Relaxed structures from a DFT study of Sb on Ga's site at the prismatic stacking fault on (11-20) in GaN (P63mc)

They can include metastable forms and reference structures, such as a clean host or a free molecule. Learned potentials proposed many of the starting structures, and made any amorphous part.

A guest at one site (Ga119N120Sb), relaxed in r2SCAN:
240
Lattice="10.3685 0 0 0 11.0286 0 -2.5921 0 24.0629" pbc="T T T"
N 3.321 0.919 0.731
Ga 5.415 0.918 0.732
N 7.58 0.919 0.732
Sb 10.288 0.917 0.731
N 0.628 4.587 0.731
Ga 2.584 4.605 0.732
N 5.826 4.592 0.732
Ga 7.777 4.581 0.732
Ga -0.01 6.425 0.732
N 3.23 6.441 0.731
Ga 5.188 6.433 0.732
N 8.41 6.426 0.732
N 0.764 10.031 0.731
N 5.713 9.979 0.732
Ga 2.723 10.105 0.732
Ga 7.659 10.055 0.732
Ga 2.723 1.838 2.328
Ga 0.008 3.693 2.344
N 3.222 3.713 2.328
Ga 5.162 3.718 2.345
N 8.421 3.663 2.33
N 0.634 7.332 2.328
Ga 2.588 7.343 2.33
N 5.825 7.325 2.341
Ga 7.774 7.345 2.327
Ga 0.008 9.163 2.335
N 8.421 9.191 2.312
N 0.764 1.871 2.391
N 5.713 1.898 2.438
Ga 7.659 1.863 2.371
N 3.221 9.173 2.359
Ga 5.162 9.152 2.356
Ga 0.007 0.92 3.946
N 8.421 0.929 3.91
N 0.633 4.597 3.934
Ga 2.586 4.599 3.929
N 5.827 4.608 3.942
Ga 7.775 4.598 3.923
Ga -0.005 6.432 3.93
N 3.226 6.434 3.928
Ga 5.181 6.431 3.936
N 8.415 6.436 3.922
N 0.627 10.106 3.918
Ga 2.582 10.104 3.931
N 5.827 10.105 3.924
Ga 7.779 10.114 3.91
N 3.221 0.902 3.954
Ga 5.162 0.91 3.969
N 0.633 1.838 5.53
Ga 2.586 1.84 5.525
N 5.826 1.832 5.547
Ga 7.776 1.839 5.519
Ga -0.006 3.674 5.523
N 3.229 3.676 5.516
Ga 5.186 3.669 5.519
N 8.412 3.679 5.517
N 0.636 7.352 5.517
Ga 2.591 7.356 5.518
N 5.82 7.354 5.524
Ga 7.772 7.358 5.513
Ga -0.007 9.187 5.518
N 3.228 9.192 5.523
Ga 5.184 9.19 5.519
N 8.411 9.196 5.51
Ga -0.007 0.905 7.111
N 3.227 0.926 7.115
Ga 5.178 0.906 7.119
N 8.414 0.925 7.108
N 0.637 4.589 7.108
Ga 2.589 4.606 7.101
N 5.819 4.588 7.11
Ga 7.769 4.608 7.101
Ga -0.006 6.422 7.101
N 3.228 6.439 7.107
Ga 5.179 6.421 7.104
N 8.412 6.442 7.103
N 0.636 10.101 7.105
Ga 2.588 10.121 7.104
N 5.82 10.102 7.112
Ga 7.769 10.121 7.099
N 0.647 1.835 8.691
N 5.832 1.835 8.699
Ga 2.59 1.857 8.706
Ga 7.775 1.857 8.703
Ga -0.002 3.658 8.702
N 3.239 3.68 8.687
Ga 5.183 3.658 8.704
N 8.423 3.681 8.685
N 0.647 7.348 8.686
N 5.832 7.347 8.689
Ga 2.591 7.37 8.701
Ga 7.775 7.371 8.7
Ga -0.002 9.171 8.701
N 3.239 9.193 8.689
Ga 5.183 9.17 8.704
N 8.423 9.194 8.684
Ga 0.005 0.933 10.25
Ga 2.598 4.581 10.248
Ga 7.782 4.581 10.247
Ga 0.005 6.448 10.248
Ga 5.19 6.448 10.25
Ga 2.597 10.093 10.249
Ga 7.781 10.094 10.247
Ga 5.189 0.933 10.255
N 3.248 0.974 10.254
N 8.433 0.974 10.252
N 0.656 4.54 10.252
N 5.84 4.54 10.254
N 3.248 6.489 10.252
N 8.432 6.489 10.251
N 0.656 10.053 10.251
N 5.84 10.052 10.254
Ga 2.597 0.932 12.099
Ga 7.782 0.931 12.099
N 0.656 0.973 12.095
N 5.841 0.972 12.099
N 3.248 4.539 12.094
N 8.432 4.539 12.094
Ga 0.005 4.581 12.099
Ga 5.19 4.58 12.1
Ga 2.597 6.447 12.099
Ga 7.782 6.447 12.099
N 0.656 6.489 12.095
N 5.84 6.489 12.097
Ga 0.005 10.093 12.098
N 3.248 10.051 12.095
Ga 5.19 10.092 12.101
N 8.432 10.051 12.094
Ga -0.002 1.856 13.644
Ga 5.183 1.856 13.647
Ga 2.591 3.657 13.644
Ga 7.775 3.657 13.644
Ga -0.002 7.37 13.645
Ga 5.183 7.37 13.647
Ga 2.59 9.17 13.645
Ga 7.775 9.17 13.645
N 3.239 1.834 13.657
N 8.423 1.833 13.658
N 0.647 3.68 13.659
N 5.831 3.68 13.661
N 3.239 7.347 13.66
N 8.423 7.347 13.66
N 0.647 9.193 13.659
N 5.831 9.193 13.663
N 0.636 0.925 15.236
Ga 2.586 0.906 15.239
N 5.821 0.925 15.24
Ga 7.77 0.906 15.242
Ga -0.006 4.606 15.244
N 3.228 4.587 15.238
Ga 5.178 4.606 15.245
N 8.412 4.587 15.239
N 0.636 6.44 15.239
Ga 2.586 6.42 15.244
N 5.82 6.44 15.242
Ga 7.771 6.421 15.245
Ga -0.006 10.12 15.243
N 3.228 10.101 15.238
Ga 5.178 10.12 15.247
N 8.412 10.101 15.24
Ga -0.003 1.841 16.824
N 3.229 1.836 16.817
Ga 5.181 1.841 16.829
N 8.413 1.836 16.824
N 0.636 3.678 16.827
Ga 2.59 3.673 16.827
N 5.821 3.679 16.83
Ga 7.773 3.673 16.828
N 3.229 7.348 16.826
N 8.413 7.349 16.829
Ga -0.003 7.354 16.829
Ga 5.181 7.355 16.831
N 0.636 9.191 16.826
Ga 2.589 9.185 16.827
N 5.82 9.192 16.832
Ga 7.773 9.186 16.83
N 0.635 0.919 18.411
Ga 2.589 0.917 18.403
N 5.822 0.918 18.419
Ga 7.772 0.915 18.41
N -1.955 4.595 18.418
Ga -0.001 4.595 18.42
N 3.227 4.594 18.416
Ga 5.179 4.597 18.421
N 0.636 6.432 18.419
Ga 2.589 6.431 18.418
N 5.82 6.435 18.423
Ga 7.773 6.432 18.42
N -1.956 10.108 18.421
Ga -0.002 10.11 18.417
N 3.228 10.108 18.415
Ga 5.18 10.11 18.423
N -1.959 1.84 19.997
Ga -0.006 1.838 20.001
N 3.234 1.835 19.98
Ga 5.184 1.836 20.008
N 0.637 3.673 20.01
Ga 2.594 3.671 20.008
N 5.82 3.676 20.011
Ga 7.77 3.677 20.003
N -1.956 7.354 20.01
Ga -0.002 7.353 20.009
N 3.228 7.357 20.004
Ga 5.18 7.355 20.013
N 0.636 9.189 20.004
Ga 2.592 9.192 20.008
N 5.819 9.193 20.018
Ga 7.769 9.189 20.009
N 0.629 0.901 21.572
Ga 2.57 0.911 21.557
N 5.829 0.928 21.616
Ga 7.784 0.921 21.58
N -1.959 4.598 21.592
Ga -0.006 4.598 21.597
N 3.235 4.609 21.585
Ga 5.183 4.597 21.603
N 0.634 6.433 21.598
Ga 2.589 6.432 21.59
N 5.823 6.434 21.604
Ga 7.771 6.433 21.596
N -1.965 10.107 21.608
Ga -0.01 10.103 21.595
N 3.235 10.106 21.602
Ga 5.187 10.113 21.616
N -1.828 1.872 23.135
N 3.121 1.898 23.088
Ga 0.131 1.837 23.198
Ga 5.067 1.862 23.155
N 0.63 3.713 23.198
Ga 2.57 3.718 23.181
N 5.829 3.663 23.196
Ga 7.784 3.693 23.182
N -1.959 7.333 23.198
Ga -0.004 7.343 23.195
N 3.233 7.326 23.185
Ga 5.182 7.344 23.199
N 0.629 9.172 23.167
Ga 2.569 9.152 23.17
N 5.829 9.191 23.214
Ga 7.784 9.163 23.191

A guest at one site (Ga119N120Sb), relaxed in r2SCAN:
240
Lattice="10.3685 0 0 0 11.0286 0 -2.5921 0 24.0629" pbc="T T T"
N 3.239 0.928 0.711
Ga 5.202 0.882 0.732
Ga 2.528 4.622 0.746
N 3.235 6.442 0.736
Ga 0.01 6.469 0.739
N 8.447 6.485 0.738
N 0.649 10.101 0.733
Ga 2.599 10.111 0.73
N 5.825 10.078 0.75
Ga 7.779 10.106 0.741
Ga 0.008 0.907 0.752
N 8.438 0.905 0.761
N 0.588 4.616 0.756
Ga 7.874 4.637 0.784
Ga 5.195 6.512 0.788
N 5.978 4.782 0.952
N 0.664 1.841 2.327
Ga 7.787 1.844 2.331
Ga 2.616 1.851 2.315
N 5.83 1.852 2.316
N 3.242 3.699 2.315
N 0.654 7.364 2.338
Ga 2.602 7.367 2.336
Ga 7.78 7.368 2.339
Ga 0.008 9.198 2.334
N 3.234 9.207 2.331
N 8.426 9.202 2.337
Ga 0.013 3.673 2.352
Ga 5.206 3.708 2.372
N 8.444 3.669 2.363
N 5.829 7.407 2.379
Ga 5.185 9.218 2.359
Ga 0.01 0.928 3.92
N 3.242 0.936 3.914
Ga 5.195 0.94 3.924
N 8.425 0.93 3.926
N 0.654 4.602 3.932
Ga 2.605 4.607 3.924
Ga 7.781 4.603 3.934
Ga 0.008 6.438 3.923
N 3.242 6.445 3.924
Ga 5.195 6.444 3.94
N 8.423 6.44 3.925
N 0.645 10.119 3.923
Ga 2.597 10.126 3.921
N 5.832 10.138 3.938
Ga 7.785 10.123 3.925
N 5.83 4.605 3.972
N 0.645 1.842 5.515
Ga 2.598 1.85 5.51
N 5.831 1.847 5.522
Ga 7.784 1.85 5.517
Ga 0.007 3.681 5.519
N 3.236 3.686 5.518
Ga 5.188 3.681 5.542
N 8.424 3.686 5.525
N 0.644 7.357 5.516
Ga 2.598 7.365 5.514
N 5.83 7.363 5.53
Ga 7.783 7.363 5.516
Ga 0.005 9.195 5.512
N 3.236 9.204 5.512
Ga 5.191 9.2 5.519
N 8.421 9.2 5.516
Ga 0.001 0.912 7.098
N 3.234 0.933 7.101
Ga 5.185 0.913 7.101
N 8.419 0.932 7.106
N 0.642 4.594 7.109
Ga 2.591 4.614 7.101
N 5.827 4.597 7.125
Ga 7.777 4.613 7.106
Ga 0 6.428 7.099
N 3.234 6.448 7.105
Ga 5.185 6.43 7.107
N 8.419 6.447 7.107
N 0.642 10.107 7.104
Ga 2.592 10.128 7.097
N 5.827 10.109 7.111
Ga 7.777 10.127 7.1
N 0.651 1.837 8.685
N 5.835 1.838 8.688
Ga 2.594 1.86 8.697
Ga 7.778 1.86 8.7
Ga 0.002 3.66 8.7
N 3.242 3.684 8.686
Ga 5.186 3.661 8.708
N 8.428 3.683 8.689
N 0.65 7.352 8.686
Ga 2.594 7.375 8.7
N 5.835 7.353 8.693
Ga 7.778 7.375 8.701
Ga 0.002 9.175 8.697
N 3.242 9.199 8.683
Ga 5.186 9.176 8.701
N 8.427 9.198 8.685
Ga 0.006 0.935 10.244
Ga 5.191 0.935 10.246
N 3.249 0.977 10.249
Ga 2.598 4.583 10.246
Ga 7.783 4.582 10.248
Ga 0.006 6.45 10.246
N 0.657 10.056 10.249
Ga 2.598 10.097 10.243
Ga 7.783 10.097 10.245
N 8.434 0.977 10.251
N 0.657 4.542 10.251
N 5.842 4.541 10.258
N 3.249 6.492 10.251
Ga 5.191 6.45 10.25
N 8.433 6.492 10.252
N 5.842 10.056 10.252
Ga 2.596 0.933 12.094
Ga 7.78 0.933 12.096
N 0.654 0.974 12.092
N 5.839 0.975 12.094
N 3.246 4.539 12.094
N 8.431 4.539 12.094
Ga 0.004 4.581 12.096
Ga 5.188 4.581 12.1
Ga 2.595 6.447 12.097
Ga 7.78 6.448 12.098
N 0.654 6.489 12.094
N 5.839 6.489 12.098
Ga 0.004 10.095 12.095
N 3.246 10.052 12.091
Ga 5.188 10.094 12.097
N 8.431 10.053 12.093
Ga -0.006 1.855 13.642
Ga 5.178 1.854 13.643
Ga 2.586 3.654 13.641
Ga 7.77 3.655 13.641
Ga -0.006 7.37 13.643
Ga 5.178 7.37 13.646
Ga 2.586 9.168 13.64
Ga 7.771 9.17 13.642
N 3.235 1.831 13.657
N 8.419 1.832 13.658
N 0.643 3.678 13.656
N 5.827 3.678 13.661
N 3.235 7.345 13.66
N 8.419 7.347 13.66
N 0.643 9.193 13.656
N 5.827 9.193 13.658
N 0.629 0.922 15.236
Ga 2.579 0.9 15.238
N 5.814 0.921 15.237
Ga 7.764 0.903 15.24
Ga -0.014 4.604 15.238
N 3.221 4.582 15.239
Ga 5.171 4.603 15.244
N 8.405 4.585 15.236
N 0.629 6.437 15.237
Ga 2.579 6.416 15.242
N 5.813 6.436 15.241
Ga 7.763 6.418 15.242
Ga -0.013 10.117 15.24
N 3.222 10.096 15.236
Ga 5.172 10.116 15.242
N 8.406 10.098 15.238
Ga -0.013 1.835 16.825
N 3.22 1.826 16.822
Ga 5.173 1.834 16.825
N 8.403 1.831 16.824
N 0.626 3.672 16.82
Ga 2.578 3.662 16.822
N 5.808 3.672 16.829
Ga 7.762 3.668 16.821
N 3.218 7.339 16.829
Ga 5.172 7.348 16.831
N 8.402 7.345 16.828
Ga -0.014 7.352 16.826
N 0.628 9.188 16.825
Ga 2.581 9.178 16.822
N 5.812 9.185 16.826
Ga 7.765 9.183 16.827
N 0.627 0.916 18.416
Ga 2.579 0.903 18.407
N 5.81 0.912 18.414
Ga 7.764 0.913 18.415
N -1.972 4.588 18.411
Ga -0.019 4.59 18.406
N 3.211 4.577 18.42
Ga 5.162 4.588 18.419
N 0.62 6.427 18.416
Ga 2.572 6.413 18.414
N 5.807 6.423 18.422
Ga 7.76 6.425 18.418
N -1.965 10.105 18.417
Ga -0.013 10.108 18.415
N 3.22 10.094 18.413
Ga 5.174 10.101 18.418
N -1.959 1.838 20.002
Ga -0.01 1.836 20.008
N 3.212 1.82 20.002
Ga 5.168 1.823 20.006
N 0.617 3.679 20.003
Ga 2.567 3.655 20.002
N 5.788 3.664 20.011
Ga 7.738 3.667 19.992
N -1.97 7.349 20.006
N 3.214 7.319 20.006
Ga 5.165 7.342 20.011
Ga -0.018 7.354 20.003
N 0.627 9.185 20.002
Ga 2.578 9.153 19.989
N 5.813 9.176 20.006
Ga 7.765 9.185 20.006
Ga -0.103 4.628 21.543
Ga 2.592 0.837 21.561
N 0.634 0.913 21.602
N 5.845 0.894 21.567
Ga 7.777 0.898 21.581
N -2.044 4.614 21.567
N 3.227 4.585 21.606
Ga 5.205 4.585 21.62
N 0.62 6.435 21.596
Ga 2.571 6.441 21.613
N 5.792 6.438 21.614
Ga 7.741 6.453 21.602
N 3.225 10.041 21.572
N -1.951 10.094 21.598
Ga -0.002 10.097 21.601
Ga 5.176 10.096 21.599
N 3.373 1.57 23.142
N 0.307 3.708 23.144
N -2.01 1.807 23.195
Ga -0.07 1.814 23.186
Ga 5.274 1.78 23.193
N 5.815 3.667 23.223
Ga 7.795 3.679 23.198
N 3.221 7.35 23.207
N -1.951 7.356 23.192
Ga -0.001 7.354 23.198
Ga 5.176 7.362 23.209
N 0.641 9.191 23.198
Ga 2.594 9.189 23.201
N 5.82 9.199 23.2
Ga 7.776 9.195 23.201
Sb 2.535 3.589 23.362

A guest at one site (Ga119N120Sb), relaxed in r2SCAN:
240
Lattice="10.3685 0 0 0 11.0286 0 -2.5921 0 24.0629" pbc="T T T"
N 3.225 0.915 0.74
N 5.819 4.586 0.736
Ga 7.796 4.586 0.722
N 3.212 6.436 0.746
Ga 5.163 6.442 0.729
N 8.383 6.439 0.729
Ga -0.036 6.454 0.74
N 0.64 10.095 0.745
Ga 2.589 10.098 0.742
Ga 7.768 10.097 0.744
Ga 5.184 0.838 0.782
Ga 0 0.899 0.761
N 8.436 0.895 0.776
N 0.547 4.615 0.775
Ga 2.488 4.629 0.799
N 5.817 10.042 0.771
N 0.632 1.839 2.341
Ga 2.582 1.837 2.334
N 5.804 1.821 2.34
Ga 7.759 1.824 2.337
N 3.208 3.68 2.339
Ga 5.158 3.656 2.341
N 8.38 3.665 2.332
N 5.805 7.32 2.337
Ga 7.757 7.343 2.332
N 0.621 7.35 2.337
Ga 2.573 7.355 2.339
Ga -0.012 9.186 2.337
N 3.218 9.186 2.341
N 8.405 9.177 2.337
Ga -0.039 3.668 2.351
Ga 5.169 9.154 2.353
Ga -0.013 0.914 3.927
N 3.219 0.917 3.926
Ga 5.17 0.904 3.935
N 8.402 0.913 3.929
N 0.62 4.589 3.931
Ga 2.572 4.591 3.936
N 5.802 4.578 3.923
Ga 7.754 4.589 3.924
Ga -0.017 6.427 3.924
N 3.211 6.428 3.926
Ga 5.163 6.414 3.928
N 8.398 6.424 3.921
N 0.626 10.107 3.926
Ga 2.578 10.109 3.927
N 5.812 10.095 3.929
Ga 7.765 10.102 3.925
N 0.626 1.832 5.519
Ga 2.578 1.837 5.517
N 5.811 1.827 5.52
Ga 7.764 1.835 5.518
Ga -0.015 3.669 5.521
N 3.217 3.673 5.521
Ga 5.17 3.663 5.52
N 8.4 3.674 5.515
N 0.625 7.346 5.515
N 5.81 7.34 5.513
Ga 7.763 7.349 5.513
Ga 2.577 7.353 5.516
Ga -0.012 9.184 5.516
N 3.219 9.189 5.517
Ga 5.172 9.179 5.52
N 8.403 9.186 5.517
Ga -0.013 0.904 7.103
N 3.221 0.923 7.106
Ga 5.171 0.901 7.105
N 8.405 0.923 7.107
N 0.627 4.586 7.107
Ga 2.577 4.605 7.103
N 5.812 4.583 7.103
Ga 7.762 4.604 7.1
Ga -0.014 6.42 7.1
N 3.22 6.438 7.104
Ga 5.17 6.417 7.101
N 8.404 6.437 7.103
N 0.629 10.099 7.105
Ga 2.579 10.119 7.101
N 5.814 10.097 7.106
Ga 7.764 10.117 7.101
N 0.642 1.833 8.685
N 5.826 1.832 8.685
Ga 2.585 1.856 8.7
Ga 7.77 1.855 8.701
Ga -0.007 3.656 8.702
N 3.234 3.679 8.684
Ga 5.178 3.655 8.701
N 8.418 3.679 8.684
N 0.642 7.348 8.683
N 5.826 7.346 8.682
Ga 2.585 7.372 8.698
Ga 7.77 7.37 8.698
Ga -0.007 9.171 8.701
N 3.234 9.194 8.685
Ga 5.178 9.169 8.702
N 8.419 9.194 8.686
Ga 0.003 0.934 10.248
Ga 5.187 0.933 10.247
N 3.246 0.976 10.248
N 0.653 4.54 10.249
N 5.838 4.54 10.247
Ga 2.595 4.582 10.244
Ga 7.779 4.582 10.245
Ga 0.002 6.449 10.245
Ga 5.187 6.448 10.245
N 3.246 6.491 10.246
N 8.43 6.49 10.248
Ga 2.595 10.096 10.246
Ga 7.779 10.095 10.247
N 8.43 0.976 10.25
N 0.653 10.054 10.25
N 5.838 10.053 10.25
Ga 2.598 0.936 12.096
Ga 7.782 0.936 12.098
N 0.656 0.978 12.094
N 5.841 0.978 12.092
N 3.249 4.542 12.086
N 8.433 4.543 12.091
Ga 0.005 4.584 12.097
Ga 5.19 4.583 12.095
N 0.656 6.493 12.091
Ga 2.598 6.452 12.093
N 5.84 6.493 12.09
Ga 7.782 6.451 12.096
Ga 0.005 10.098 12.099
N 3.249 10.057 12.091
Ga 5.19 10.098 12.098
N 8.433 10.057 12.094
Ga 0.001 1.862 13.645
Ga 5.185 1.861 13.643
Ga 2.592 3.662 13.635
Ga 7.778 3.662 13.642
Ga 0.001 7.377 13.643
N 3.242 7.355 13.65
Ga 5.186 7.376 13.641
Ga 2.593 9.177 13.642
Ga 7.778 9.176 13.645
N 3.242 1.839 13.655
N 8.426 1.838 13.658
N 0.649 3.685 13.657
N 5.835 3.684 13.653
N 8.426 7.353 13.656
N 0.649 9.2 13.66
N 5.834 9.199 13.658
N 0.641 0.934 15.241
Ga 2.592 0.914 15.242
N 5.826 0.933 15.236
Ga 7.776 0.914 15.245
Ga -0.002 4.615 15.241
N 3.234 4.599 15.218
Ga 5.184 4.615 15.237
N 8.418 4.595 15.233
N 0.641 6.449 15.238
Ga 2.592 6.431 15.235
N 5.826 6.448 15.236
Ga 7.776 6.429 15.243
Ga -0.001 10.129 15.245
N 3.234 10.111 15.232
Ga 5.184 10.128 15.243
N 8.418 10.108 15.238
N 3.238 1.848 16.821
N 8.421 1.844 16.827
Ga 0.005 1.851 16.833
Ga 5.191 1.851 16.826
N 0.643 3.688 16.825
Ga 2.595 3.682 16.801
N 5.831 3.688 16.817
Ga 7.783 3.682 16.824
Ga 0.005 7.366 16.829
N 3.237 7.365 16.813
Ga 5.19 7.364 16.826
N 8.42 7.358 16.827
N 0.643 9.205 16.831
Ga 2.598 9.202 16.824
N 5.828 9.202 16.827
Ga 7.781 9.196 16.83
N 0.649 0.937 18.428
Ga 2.602 0.942 18.418
N 5.832 0.932 18.416
Ga 7.785 0.929 18.422
N -1.939 4.604 18.411
Ga 0.012 4.608 18.419
N 3.237 4.606 18.371
Ga 5.188 4.604 18.408
N 0.649 6.446 18.418
Ga 2.602 6.446 18.403
N 5.83 6.442 18.418
Ga 7.783 6.439 18.42
N -1.948 10.12 18.419
Ga 0.004 10.128 18.421
N 3.239 10.139 18.404
Ga 5.192 10.125 18.417
N -1.929 1.842 20.015
Ga 5.194 1.845 20.012
Ga 0.023 1.853 20.027
N 3.237 1.853 20.027
N 0.649 3.701 20.027
Ga 2.613 3.71 19.971
N 5.851 3.671 19.98
Ga 7.789 3.675 19.991
N -1.939 7.366 20.004
Ga 0.009 7.368 20.006
N 3.236 7.409 19.964
Ga 5.187 7.369 20.003
N 0.641 9.209 20.012
Ga 2.592 9.219 19.983
N 5.833 9.203 20.005
Ga 7.784 9.199 20.009
N 3.385 4.784 21.39
N 0.646 0.929 21.631
Ga 2.609 0.883 21.61
N 5.845 0.907 21.582
Ga 7.784 0.908 21.591
N -2.005 4.617 21.587
Ga -0.065 4.623 21.597
Ga 5.28 4.638 21.558
N 0.642 6.444 21.607
Ga 2.602 6.514 21.555
N 5.854 6.487 21.605
Ga 7.786 6.47 21.603
N -1.944 10.103 21.61
Ga 0.006 10.112 21.612
N 3.232 10.079 21.593
Ga 5.186 10.107 21.602
Sb 2.534 3.59 23.043
N -2.011 1.808 23.211
Ga -0.071 1.816 23.22
Ga 5.273 1.781 23.213
N 5.814 3.668 23.182
Ga 7.795 3.681 23.207
N -1.952 7.358 23.214
Ga -0.002 7.355 23.207
N 3.22 7.351 23.198
Ga 5.175 7.363 23.196
N 0.64 9.193 23.208
Ga 2.593 9.191 23.205
N 5.82 9.2 23.206
Ga 7.775 9.196 23.205
N 3.372 1.571 23.264
N 0.306 3.709 23.261

A guest at one site (Ga119N120Sb), relaxed in r2SCAN:
240
Lattice="10.3685 0 0 0 11.0286 0 -2.5921 0 24.0629" pbc="T T T"
N 3.237 0.92 0.72
Ga 5.192 0.892 0.743
Ga 7.907 4.595 0.737
N 3.237 6.42 0.739
N 8.406 6.47 0.736
N 0.641 10.083 0.75
Ga 2.59 10.102 0.736
N 5.818 10.09 0.737
Ga 7.772 10.1 0.739
Ga -0.022 0.881 0.764
N 8.406 0.901 0.767
Ga 2.475 4.62 0.78
N 5.949 4.629 0.799
N 0.529 4.655 0.846
Ga 5.192 6.45 0.752
Ga -0.022 6.475 0.754
N 0.643 1.834 2.333
Ga 2.595 1.841 2.318
N 5.811 1.835 2.327
Ga 7.766 1.831 2.339
N 3.237 3.685 2.319
Ga 2.592 7.354 2.332
N 5.818 7.355 2.342
Ga 7.771 7.355 2.338
Ga -0.002 9.189 2.345
N 3.231 9.192 2.331
Ga 5.18 9.19 2.338
N 8.411 9.19 2.337
Ga -0.022 3.668 2.377
Ga 5.192 3.678 2.354
N 8.406 3.658 2.362
N 0.643 7.366 2.35
Ga 0 0.92 3.927
N 3.227 0.923 3.917
Ga 5.177 0.917 3.925
N 8.413 0.918 3.93
Ga 2.592 4.594 3.926
N 5.818 4.596 3.937
Ga 7.771 4.596 3.933
Ga 0.002 6.427 3.927
N 3.228 6.434 3.924
Ga 5.178 6.433 3.931
N 8.414 6.431 3.924
N 0.636 10.113 3.931
Ga 2.588 10.113 3.921
N 5.821 10.111 3.924
Ga 7.775 10.111 3.926
N 0.642 4.591 3.954
N 0.636 1.835 5.521
Ga 2.588 1.84 5.512
N 5.821 1.835 5.515
Ga 7.775 1.84 5.518
Ga -0.002 3.672 5.532
N 3.23 3.677 5.518
Ga 5.18 3.671 5.524
N 8.412 3.678 5.524
N 0.636 7.35 5.52
Ga 2.588 7.356 5.514
N 5.822 7.351 5.517
Ga 7.776 7.354 5.515
Ga -0.002 9.187 5.517
N 3.229 9.194 5.513
Ga 5.182 9.188 5.515
N 8.413 9.191 5.517
Ga -0.005 0.905 7.103
N 3.228 0.926 7.102
Ga 5.179 0.906 7.1
N 8.413 0.925 7.107
N 0.637 4.588 7.117
Ga 2.586 4.607 7.102
N 5.821 4.588 7.109
Ga 7.771 4.607 7.105
Ga -0.005 6.421 7.103
N 3.229 6.441 7.104
Ga 5.179 6.422 7.101
N 8.413 6.44 7.106
N 0.637 10.101 7.107
Ga 2.587 10.121 7.099
N 5.821 10.102 7.104
Ga 7.771 10.12 7.1
N 0.647 1.832 8.687
N 5.831 1.833 8.684
Ga 2.591 1.856 8.699
Ga 7.775 1.856 8.701
Ga -0.001 3.656 8.706
N 3.24 3.679 8.685
Ga 5.183 3.656 8.702
N 8.424 3.679 8.688
N 0.648 7.348 8.687
N 5.832 7.348 8.685
Ga 2.591 7.371 8.699
Ga 7.775 7.371 8.7
Ga -0.001 9.171 8.701
N 3.24 9.194 8.684
Ga 5.183 9.171 8.699
N 8.424 9.194 8.685
Ga 0.006 0.932 10.248
Ga 5.19 0.932 10.245
N 3.248 0.974 10.249
Ga 2.598 4.58 10.246
Ga 7.782 4.581 10.246
Ga 0.006 6.447 10.248
Ga 5.19 6.448 10.246
N 3.249 6.489 10.249
N 8.433 6.489 10.249
Ga 2.598 10.094 10.246
N 5.841 10.053 10.249
Ga 7.782 10.094 10.246
N 8.433 0.974 10.25
N 0.657 4.538 10.254
N 5.841 4.539 10.25
N 0.657 10.052 10.252
Ga 2.598 0.932 12.097
Ga 7.782 0.932 12.096
N 0.657 0.974 12.095
N 5.841 0.974 12.092
N 3.249 4.539 12.092
N 8.433 4.539 12.09
Ga 0.006 4.58 12.099
Ga 5.19 4.581 12.096
Ga 2.598 6.448 12.097
Ga 7.782 6.448 12.096
N 0.657 6.489 12.095
N 5.841 6.489 12.093
Ga 0.006 10.094 12.099
N 3.249 10.053 12.093
Ga 5.19 10.094 12.097
N 8.433 10.052 12.092
Ga -0.001 1.856 13.645
Ga 5.183 1.856 13.642
Ga 2.591 3.656 13.641
Ga 7.775 3.656 13.638
Ga -0.001 7.371 13.645
Ga 5.183 7.371 13.643
Ga 2.591 9.171 13.644
Ga 7.775 9.171 13.643
N 3.239 1.833 13.658
N 8.424 1.832 13.657
N 0.648 3.679 13.659
N 5.832 3.679 13.655
N 3.24 7.348 13.657
N 8.424 7.348 13.656
N 0.648 9.194 13.66
N 5.832 9.194 13.658
N 0.637 0.926 15.241
Ga 2.587 0.906 15.243
N 5.821 0.925 15.236
Ga 7.771 0.905 15.241
Ga -0.006 4.607 15.242
N 3.229 4.588 15.234
Ga 5.179 4.607 15.238
N 8.414 4.588 15.226
N 0.637 6.441 15.24
Ga 2.587 6.422 15.241
N 5.821 6.44 15.237
Ga 7.772 6.421 15.24
Ga -0.005 10.121 15.245
N 3.229 10.102 15.238
Ga 5.179 10.12 15.243
N 8.413 10.101 15.236
Ga -0.004 1.84 16.831
N 3.229 1.835 16.828
Ga 5.183 1.84 16.825
N 8.413 1.835 16.822
N 0.638 3.677 16.826
Ga 2.589 3.671 16.818
N 5.82 3.678 16.819
Ga 7.774 3.672 16.811
N 8.412 7.35 16.823
Ga -0.004 7.356 16.829
N 3.23 7.351 16.825
Ga 5.184 7.354 16.828
N 0.637 9.194 16.831
Ga 2.59 9.188 16.828
N 5.821 9.192 16.826
Ga 7.774 9.187 16.826
N 0.635 0.923 18.426
Ga 2.586 0.917 18.417
N 5.821 0.918 18.413
Ga 7.776 0.92 18.416
N -1.95 4.591 18.389
Ga 0 4.594 18.417
N 3.226 4.596 18.406
Ga 5.179 4.596 18.41
N 0.636 6.434 18.42
Ga 2.586 6.433 18.412
N 5.822 6.431 18.419
Ga 7.778 6.427 18.417
N -1.956 10.113 18.413
Ga -0.004 10.113 18.422
N 3.229 10.111 18.419
Ga 5.183 10.111 18.417
N -1.949 1.834 20.011
Ga 0.003 1.842 20.025
N 3.219 1.835 20.016
Ga 5.174 1.832 20.004
N 0.645 3.685 20.024
Ga 2.6 3.679 19.988
N 5.814 3.658 19.981
Ga 7.754 3.668 19.966
N -1.949 7.366 19.993
Ga 0 7.354 20.011
N 3.226 7.356 20
Ga 5.179 7.355 20.005
N 0.639 9.192 20.012
Ga 2.588 9.19 20.005
N 5.819 9.19 20.006
Ga 7.774 9.189 19.998
N 3.357 4.629 21.543
N -2.063 4.655 21.497
N 0.645 0.92 21.623
Ga 2.6 0.892 21.6
N 5.814 0.901 21.576
Ga 7.754 0.881 21.579
Ga -0.118 4.62 21.563
Ga 5.316 4.595 21.606
N 0.645 6.42 21.605
Ga 2.6 6.45 21.591
N 5.814 6.47 21.607
Ga 7.755 6.475 21.589
N -1.951 10.083 21.593
Ga -0.002 10.102 21.607
N 3.226 10.09 21.606
Ga 5.18 10.1 21.604
N -2.063 1.708 23.203
Ga -0.117 1.784 23.203
N 3.356 1.759 23.203
Ga 5.315 1.834 23.203
Ga -2.361 3.675 23.203
N -0.197 3.676 23.203
Sb 2.512 3.674 23.203
N 5.913 3.676 23.203
N -1.95 7.349 23.203
Ga 0.001 7.338 23.203
N 3.221 7.344 23.203
Ga 5.177 7.362 23.203
N 0.634 9.183 23.203
Ga 2.583 9.183 23.203
N 5.822 9.198 23.203
Ga 7.781 9.19 23.203
